Relaxed crystal structures

AgBI4 (I222), relaxed in r2SCAN+rVV10:
{"group": "I222", "cell": {"a": 9.565, "b": 6.324, "c": 7.018}, "sites": [["Ag", "2a", 0, 0, 0], ["B", "2c", 0, 0, 0.5], ["I", "8k", 0.133, 0.2099, 0.3127]]}

AgBI4 (P-42c), relaxed in r2SCAN+rVV10:
{"group": "P-42c", "cell": {"a": 7.03, "c": 8.871}, "sites": [["Ag", "2a", 0, 0, 0.25], ["B", "2b", 0.5, 0, 0.25], ["I", "8n", 0.3118, 0.1883, 0.3932]]}

AgTaI6 (C2221), relaxed in r2SCAN+rVV10:
{"group": "C222_1", "cell": {"a": 12.404, "b": 7.1, "c": 13.672}, "sites": [["Ta", "4a", 0.0931, 0, 0], ["Ag", "4b", 0, 0.0834, 0.25], ["I", "8c", 0.0941, 0.3277, 0.113], ["I", "8c", -0.0758, 0.8288, 0.1067], ["I", "8c", 0.2401, 0.1528, 0.8786]]}

AgNbI6 (C2221), relaxed in r2SCAN+rVV10:
{"group": "C222_1", "cell": {"a": 12.403, "b": 7.076, "c": 13.551}, "sites": [["Nb", "4a", 0.0925, 0, 0], ["Ag", "4b", 0, 0.0794, 0.25], ["I", "8c", 0.0933, 0.3304, 0.1146], ["I", "8c", -0.0786, 0.8251, 0.1069], ["I", "8c", 0.2393, 0.1541, 0.8772]]}

CsAgI2 (I4/mcm), relaxed in r2SCAN+rVV10:
{"group": "I4/mcm", "cell": {"a": 8.776, "c": 8.003}, "sites": [["Cs", "4a", 0, 0, 0.25], ["Ag", "4b", 0, 0.5, 0.25], ["I", "8h", 0.1678, 0.6678, 0]]}

Ag2BeI4 (I-42m), relaxed in r2SCAN+rVV10:
{"group": "I-42m", "cell": {"a": 7.03, "c": 9.337}, "sites": [["Be", "2a", 0, 0, 0], ["Ag", "4c", 0, 0.5, 0], ["I", "8i", 0.2049, 0.2049, 0.1451]]}

AgBI4 (Aea2), relaxed in r2SCAN+rVV10:
{"group": "Aea2", "cell": {"a": 6.159, "b": 11.504, "c": 12.068}, "sites": [["B", "4a", 0, 0, 0], ["Ag", "4a", 0, 0, 0.2948], ["I", "8b", 0.2281, 0.1038, 0.1065], ["I", "8b", 0.8219, 0.1299, 0.8913]]}

AgTaI6 (C2/c), relaxed in r2SCAN+rVV10:
{"group": "C2/c", "cell": {"a": 12.335, "b": 7.123, "c": 14.453, "beta": 107.49}, "sites": [["Ta", "4a", 0, 0, 0], ["Ag", "4e", 0, 0.0949, 0.25], ["I", "8f", 0.0419, 0.33, 0.11], ["I", "8f", 0.871, 0.841, 0.1091], ["I", "8f", 0.1925, 0.8445, 0.1201]]}

AgBI4 (Cc), relaxed in r2SCAN+rVV10:
{"group": "Cc", "cell": {"a": 11.708, "b": 11.337, "c": 6.336, "beta": 90.22}, "sites": [["Ag", "4a", 0, 0.241, 0], ["B", "4a", 0.1968, 0.2699, 0.4933], ["I", "4a", 0.0569, 0.381, 0.3415], ["I", "4a", 0.1174, 0.123, 0.6878], ["I", "4a", 0.3036, 0.1828, 0.2457], ["I", "4a", 0.3058, 0.3879, 0.6943]]}

AgBI4 (Cc), relaxed in r2SCAN:
{"group": "Cc", "cell": {"a": 12.224, "b": 12.18, "c": 6.281, "beta": 88.92}, "sites": [["Ag", "4a", 0, 0.2404, 0], ["B", "4a", 0.2069, 0.2565, 0.4949], ["I", "4a", 0.0857, 0.3661, 0.3253], ["I", "4a", 0.1169, 0.1261, 0.6894], ["I", "4a", 0.3164, 0.1663, 0.2631], ["I", "4a", 0.3071, 0.3668, 0.7019]]}
